Relaxed structures from a DFT study of a Ga dangling bond (backed by two As and one O) near the interface of Al2O3 on cation-terminated In0.5Ga0.5As(001)

They can include metastable forms and reference structures, such as a clean host or a free molecule. Learned potentials proposed many of the starting structures, and made any amorphous part.

A reaction's end (Al58As48Ga28H4In28O99), relaxed in HSE06:
265
Lattice="11.849 0 0 0 11.7451 0 0.4268 0.5867 31.418" pbc="T T T"
In 6.479 5.656 0.033
In 0.437 0.121 0.058
Ga 9.102 3.167 0.098
O 7.855 10.582 0.11
Ga 2.701 3.232 0.304
In 11.408 6.657 0.286
In 6.153 0.086 0.45
Ga 8.95 9.277 0.842
Ga 2.924 9.224 0.867
As 4.411 4.696 1.556
As 7.669 1.821 1.669
As 10.28 4.731 1.667
As 1.565 7.492 1.82
As 7.53 7.465 1.768
As 1.635 1.646 1.869
As 10.544 10.765 1.888
As 4.454 10.662 2.024
In 5.96 3.26 3.118
Ga 9.033 0.368 3.233
In 0.046 3.234 3.152
Ga 3.115 6.079 3.185
Ga 8.902 6.085 3.258
In 6.011 8.976 3.299
In 0.096 9.121 3.324
Ga 3.013 0.353 3.417
As 1.698 4.647 4.647
As 7.646 10.548 4.641
As 4.477 1.801 4.74
As 10.32 1.84 4.733
As 7.546 4.637 4.715
As 4.35 7.592 4.733
As 10.32 7.58 4.69
As 1.695 10.546 4.809
In 0.112 6.134 6.133
Ga 8.976 9.083 6.144
In 6.049 0.248 6.151
In 11.906 0.317 6.175
Ga 3.056 3.229 6.172
Ga 8.94 3.231 6.208
In 5.993 6.145 6.177
Ga 3.043 9.077 6.239
As 1.684 1.763 7.64
As 10.348 4.691 7.633
As 7.597 7.635 7.627
As 10.328 10.554 7.626
As 7.6 1.732 7.661
As 4.407 4.684 7.655
As 1.664 7.602 7.661
As 4.439 10.556 7.65
Ga 3.052 0.283 9.094
Ga 8.977 0.266 9.112
In 6.007 3.216 9.117
In 11.929 3.216 9.117
Ga 3.045 6.144 9.11
Ga 8.983 6.168 9.081
In 6.01 9.084 9.128
In 11.91 9.088 9.104
As 4.412 1.748 10.576
As 10.351 1.727 10.587
As 1.661 4.711 10.577
As 7.619 4.708 10.558
As 4.425 7.584 10.583
As 10.343 7.6 10.585
As 7.613 10.547 10.587
As 1.66 10.565 10.553
In 6.05 0.315 12.037
Ga 3.033 3.237 12.004
Ga 8.992 3.241 12.014
Ga 3.008 9.055 11.976
Ga 8.963 9.052 12.038
In 11.941 0.265 12.081
In 6.05 6.155 12.081
In 11.941 6.16 12.094
As 4.401 10.52 13.367
As 1.657 1.828 13.493
As 7.629 1.825 13.497
As 4.42 4.665 13.49
As 10.364 4.656 13.55
As 10.32 10.499 13.504
As 7.651 7.6 13.584
As 1.667 7.661 13.558
Ga 3.078 0.284 14.762
Ga 8.995 0.306 14.896
Ga 3.06 6.134 14.935
In 5.992 9.155 14.899
In 5.973 3.21 15.009
In 11.937 3.235 15.103
Ga 9.022 6.079 15.068
In 11.814 9.015 15.069
As 1.607 10.719 16.224
As 4.516 1.486 16.338
As 7.468 10.771 16.313
As 4.508 7.577 16.379
As 10.377 1.608 16.493
As 7.642 4.56 16.527
As 1.775 4.719 16.489
As 10.396 7.449 16.677
Ga 2.907 9.065 17.413
Ga 8.771 9.116 17.502
Ga 3.085 2.922 17.636
In 6.42 6.46 17.797
In 0.423 0.516 18.018
Ga 8.876 2.836 18.005
O 1.539 8.012 18.159
In 6.104 0.402 18.278
In 0.506 6.202 18.298
O 7.388 8.172 18.389
O 1.637 2.135 18.587
O 7.863 1.502 18.925
O 4.353 3.345 18.949
H 9.642 3.732 19.02
O 2.844 10.024 19.092
O 8.777 10.162 19.124
O 3.403 6.034 19.522
O 4.37 0.711 19.595
Al 1.383 8.994 19.594
O 5.757 10.264 19.673
O 0.761 4.637 19.755
Al 4.605 4.846 19.796
O 6.09 5.843 19.785
Al 7.245 9.306 19.756
O 11.537 9.351 19.848
O 11.674 11.776 19.938
Al 1.19 2.97 20.073
Al 10.221 10.647 20.131
Al 4.072 10.8 20.142
O 11.823 6.968 20.463
Al 4.415 2.256 20.575
Al 8.053 1.48 20.745
O 11.505 2.509 20.812
O 6.315 2.211 20.896
Al 3.139 6.827 21.001
O 2.301 8.331 20.951
O 9.611 0.495 21.113
O 2.639 2.944 21.092
Al 0.506 5.525 21.236
O 7.231 8.215 21.189
Al 11.044 8.348 21.334
O 4.797 4.029 21.378
Al 6.239 6.717 21.355
O 9.627 9.543 21.412
O 8.612 3.101 21.491
Al 11.458 0.853 21.625
O 3.226 10.633 21.795
Al 10.339 3.289 21.933
Al 6.752 3.685 21.905
O 7.388 11.932 21.912
O 2.164 5.673 21.991
O 4.596 6.944 21.987
O 4.354 1.201 22.163
O 11.013 4.911 22.221
O 6.983 5.436 22.336
O 1.286 0.929 22.376
Al 3.113 4.093 22.438
O 9.93 7.39 22.46
Al 8.529 8.553 22.487
O 0.371 9.049 22.524
Al 2.187 9.265 22.465
Al 6.033 1.093 22.604
Al 9.016 11.491 22.801
Al 2.915 12.125 22.803
O 10.899 11.44 23.018
O 11.051 2.317 23.237
O 6.576 2.692 23.354
Al 10.337 6.032 23.471
O 1.642 3.751 23.601
O 2.91 8.108 23.621
O 4.195 4.78 23.69
O 8.571 9.957 23.66
Al 1.081 2.061 23.781
Al 3.836 6.577 23.788
O 7.629 7.673 23.819
Al 11.836 10.223 23.811
O 8.879 1.163 23.947
Al 7.381 5.961 24.007
O 1.816 10.332 24.059
O 9.021 5.155 24.214
O 2.837 1.302 24.341
O 11.792 6.366 24.435
O 6.219 12.195 24.362
Al 7.374 1.769 24.601
Al 1.216 5.109 24.712
O 5.267 6.794 24.787
Al 10.352 1.678 24.891
Al 8.189 8.932 25.088
Al 2.424 8.981 25.081
O 12.128 1.452 25.223
Al 5.082 4.77 25.248
O 6.857 4.814 25.234
O 2.655 5.947 25.241
O 11.045 9.555 25.232
O 6.37 9.514 25.41
O 9.497 7.55 25.544
Al 8.587 4.141 25.706
Al 11.428 7.776 25.696
O 10.284 3.356 25.769
Al 6.104 11.213 25.839
Al 3.734 1.493 25.867
O 4.65 3.084 25.935
Al 5.398 8.138 25.953
O 7.872 2.528 26.059
O 1.266 8.327 26.206
O 3.735 8.778 26.207
O 9.778 0.497 26.263
O 1.069 4.319 26.302
O 4.603 11.82 26.506
O 8.61 9.685 26.682
Al 10.301 10.506 26.693
Al 0.766 1.061 26.836
O 4.538 5.387 26.939
Al 2.648 5.129 26.976
O 2.425 1.51 27.102
Al 11.452 3.678 27.086
O 11.182 6.586 27.053
Al 9.418 6.652 27.055
O 12.109 11.193 27.065
O 8.802 5.031 27.249
O 6.507 7.481 27.194
O 6.976 12.067 27.17
Al 8.492 1.272 27.35
Al 2.594 8.167 27.595
Al 4.93 3.648 27.679
O 11.579 2.086 27.863
O 1.969 6.473 27.988
Al 7.632 8.824 28.03
O 3.141 3.818 28.215
O 10.828 9.472 28.211
Al 5.503 6.308 28.311
Al 5.451 12.081 28.334
O 4.931 2.079 28.417
O 6.34 4.581 28.422
O 6.097 9.832 28.435
O 8.887 2.664 28.528
Al 12.147 6.221 28.45
O 8.89 7.463 28.455
O 4.137 7.744 28.45
Al 12.192 10.46 28.633
Al 3.116 1.919 28.745
Al 8.064 4.217 28.71
O 11.804 4.506 28.682
O 1.933 9.568 28.702
O 9.232 12.05 28.805
O 3.738 11.894 29.117
Al 10.523 1.466 29.204
H 3.633 4.822 29.29
Al 9.998 8.483 29.448
Al 5.24 8.687 29.428
O 8.44 9.498 29.506
O 4.184 5.557 29.711
H 3.584 6.316 29.717
O 11.472 7.2 29.684
O 11.717 11.807 29.727
O 6.229 7.247 29.79
Al 3.019 10.496 29.766
Al 8.062 11.156 29.763
O 6.539 12.082 29.828
O 1.74 2.101 29.889
Al 0.675 3.517 30.01
O 8.326 4.754 30.433
O 10.902 2.708 30.563
O 4.205 9.453 30.603
H 4.145 3.029 30.814
O 1.576 4.597 31.043
O 10.437 8.809 31.174
O 2.142 10.816 31.25

A reaction's end (Al58As48Ga28H4In28O99), relaxed in HSE06:
265
Lattice="11.849 0 0 0 11.7451 0 0.4268 0.5867 31.418" pbc="T T T"
In 6.423 5.581 0.027
In 0.486 0.131 0.054
H 4.207 1.409 0.118
Ga 9.062 3.133 0.119
O 7.905 10.571 0.108
In 11.443 6.494 0.254
Ga 2.534 3.713 0.369
In 6.171 11.752 0.478
Ga 2.919 9.159 0.845
Ga 8.989 9.241 0.831
As 7.645 1.784 1.688
As 10.223 4.699 1.706
As 4.43 4.781 1.713
As 7.514 7.452 1.741
As 1.717 1.755 1.754
As 1.549 7.454 1.825
As 10.568 10.77 1.871
As 4.444 10.601 2.023
In 0.048 3.216 3.14
Ga 9.048 0.357 3.23
In 5.974 3.24 3.17
Ga 3.102 6.149 3.291
Ga 8.872 6.093 3.262
In 6.022 8.949 3.305
In 0.095 9.111 3.308
Ga 3.029 0.386 3.356
As 7.65 10.542 4.638
As 10.333 1.829 4.733
As 1.68 4.643 4.664
As 7.547 4.644 4.744
As 10.313 7.583 4.685
As 4.468 1.787 4.754
As 4.366 7.631 4.801
As 1.699 10.574 4.765
In 0.098 6.141 6.141
Ga 8.977 9.083 6.146
In 6.056 0.239 6.153
In 11.914 0.307 6.175
Ga 3.043 3.225 6.181
Ga 8.956 3.235 6.211
In 5.99 6.139 6.213
Ga 3.039 9.13 6.248
As 1.678 1.758 7.649
As 10.349 4.695 7.647
As 7.6 7.639 7.639
As 10.329 10.554 7.628
As 7.606 1.734 7.657
As 4.395 4.676 7.668
As 1.661 7.622 7.651
As 4.441 10.576 7.672
Ga 3.052 0.296 9.112
Ga 8.978 0.268 9.112
In 6.009 3.212 9.12
In 11.929 3.217 9.124
Ga 3.036 6.156 9.106
Ga 8.981 6.171 9.093
In 6.008 9.085 9.136
In 11.906 9.089 9.11
As 10.347 1.729 10.591
As 4.412 1.756 10.589
As 1.659 4.718 10.578
As 7.615 4.708 10.563
As 4.42 7.585 10.585
As 10.342 7.603 10.594
As 1.657 10.568 10.558
As 7.612 10.551 10.589
In 6.048 0.315 12.043
Ga 3.031 3.247 12.009
Ga 8.989 3.242 12.018
Ga 3.004 9.057 11.979
Ga 8.96 9.056 12.043
In 11.937 0.267 12.085
In 6.045 6.156 12.084
In 11.938 6.161 12.1
As 4.397 10.521 13.369
As 1.653 1.833 13.494
As 7.626 1.827 13.501
As 4.417 4.67 13.497
As 10.317 10.502 13.509
As 10.36 4.657 13.553
As 7.647 7.601 13.586
As 1.664 7.664 13.561
Ga 3.074 0.287 14.761
Ga 8.991 0.308 14.899
Ga 3.056 6.138 14.94
In 5.986 9.155 14.901
In 5.969 3.211 15.013
In 11.932 3.237 15.106
Ga 9.018 6.08 15.07
In 11.81 9.016 15.071
As 1.603 10.721 16.223
As 4.511 1.486 16.338
As 7.463 10.772 16.313
As 4.504 7.579 16.383
As 10.371 1.61 16.496
As 7.639 4.561 16.529
As 1.77 4.722 16.491
As 10.393 7.45 16.678
Ga 2.902 9.067 17.414
Ga 8.766 9.116 17.501
Ga 3.079 2.923 17.634
In 6.416 6.459 17.798
In 0.417 0.515 18.015
Ga 8.87 2.836 18.009
O 1.533 8.013 18.159
In 6.099 0.402 18.277
In 0.503 6.204 18.301
O 7.385 8.171 18.389
O 1.628 2.138 18.582
O 7.854 1.504 18.928
O 4.35 3.343 18.946
H 9.634 3.732 19.025
O 2.839 10.025 19.092
O 8.771 10.163 19.122
O 3.393 6.029 19.518
O 4.366 0.71 19.595
Al 1.378 8.993 19.595
O 5.753 10.264 19.67
O 0.747 4.638 19.758
Al 4.598 4.846 19.794
O 6.086 5.841 19.785
Al 7.24 9.305 19.756
O 11.534 9.354 19.848
O 11.664 11.78 19.935
Al 1.18 2.972 20.069
Al 10.215 10.649 20.128
Al 4.069 10.798 20.141
O 11.819 6.971 20.464
Al 4.408 2.255 20.573
Al 8.041 1.482 20.749
O 11.496 2.512 20.81
O 6.306 2.215 20.9
O 2.299 8.328 20.95
Al 3.129 6.82 20.999
O 9.601 0.497 21.113
O 2.631 2.941 21.083
Al 0.49 5.526 21.241
O 7.223 8.216 21.189
Al 11.04 8.352 21.335
O 4.786 4.029 21.376
Al 6.232 6.717 21.354
O 9.621 9.548 21.409
O 8.601 3.103 21.494
Al 11.45 0.855 21.623
O 3.224 10.629 21.792
Al 10.329 3.291 21.931
Al 6.746 3.691 21.908
O 7.377 11.936 21.919
O 2.153 5.669 21.991
O 4.586 6.931 21.982
O 4.343 1.202 22.164
O 10.994 4.914 22.224
O 6.967 5.441 22.347
O 1.281 0.928 22.371
Al 3.104 4.088 22.428
O 9.923 7.395 22.454
Al 8.525 8.557 22.487
O 0.373 9.051 22.522
Al 2.19 9.259 22.465
Al 6.022 1.096 22.608
Al 9.013 11.492 22.798
Al 2.906 12.118 22.801
O 10.897 11.44 23.015
O 11.042 2.315 23.232
O 6.562 2.697 23.356
Al 10.313 6.039 23.475
O 1.637 3.746 23.59
O 2.922 8.107 23.621
O 4.19 4.759 23.691
O 8.577 9.963 23.659
Al 1.071 2.06 23.773
Al 3.844 6.567 23.791
O 7.632 7.688 23.822
Al 11.839 10.226 23.809
O 8.871 1.162 23.945
Al 7.329 5.985 24.029
O 1.822 10.331 24.058
O 8.993 5.177 24.228
O 2.829 1.289 24.341
O 6.205 0.462 24.378
O 11.786 6.372 24.417
Al 7.368 1.774 24.598
Al 1.207 5.114 24.693
O 5.303 6.807 24.742
Al 10.342 1.674 24.887
Al 8.202 8.939 25.089
Al 2.434 8.98 25.083
O 12.119 1.445 25.212
Al 5.082 4.674 25.229
O 6.844 4.79 25.233
O 2.653 5.945 25.223
O 11.053 9.556 25.23
O 6.382 9.545 25.399
O 9.503 7.562 25.536
Al 8.576 4.139 25.702
Al 11.436 7.775 25.686
O 10.27 3.349 25.761
Al 3.725 1.468 25.863
O 4.671 3.028 25.943
Al 5.424 8.156 25.905
Al 6.108 11.228 25.859
O 7.868 2.519 26.06
O 1.279 8.315 26.198
O 3.755 8.767 26.204
O 9.78 0.494 26.266
O 1.048 4.322 26.274
O 4.609 11.824 26.541
O 8.624 9.693 26.685
Al 10.315 10.501 26.698
Al 0.751 1.046 26.822
O 4.555 5.363 26.892
Al 2.64 5.127 26.956
O 11.175 6.583 27.033
Al 9.412 6.654 27.041
O 2.41 1.475 27.094
Al 11.447 3.67 27.068
O 6.6 7.465 27.084
O 12.115 11.175 27.054
O 8.789 5.033 27.245
O 6.972 12.062 27.21
Al 8.496 1.271 27.356
Al 2.628 8.105 27.585
Al 4.9 3.66 27.696
O 11.582 2.078 27.855
O 1.953 6.452 27.96
Al 7.662 8.824 28.028
O 3.107 3.799 28.109
Al 5.626 6.318 28.129
O 10.848 9.465 28.223
O 6.332 4.599 28.387
Al 12.14 6.21 28.425
O 4.193 7.568 28.382
O 6.094 9.698 28.443
Al 5.437 12.128 28.359
O 4.911 2.111 28.482
O 8.861 2.659 28.523
O 8.898 7.458 28.454
Al 12.233 10.435 28.618
Al 3.077 1.948 28.715
Al 8.055 4.212 28.706
O 11.77 4.5 28.659
O 1.979 9.537 28.678
O 9.257 12.048 28.814
O 3.719 11.911 29.126
Al 10.556 1.444 29.206
Al 5.214 8.556 29.417
Al 10.022 8.463 29.459
O 8.468 9.493 29.505
H 3.564 4.432 29.578
O 6.197 7.1 29.744
O 11.471 7.178 29.665
O 11.795 11.818 29.702
Al 3.046 10.478 29.751
Al 8.088 11.147 29.768
O 6.537 12.025 29.837
O 1.782 2.244 29.932
Al 0.6 3.573 30.041
O 4.095 4.521 30.394
O 8.29 4.717 30.443
O 10.877 2.695 30.563
O 4.191 9.376 30.568
H 4.928 2.416 30.983
O 1.274 4.788 31.121
O 10.463 8.752 31.189
O 2.168 10.802 31.239
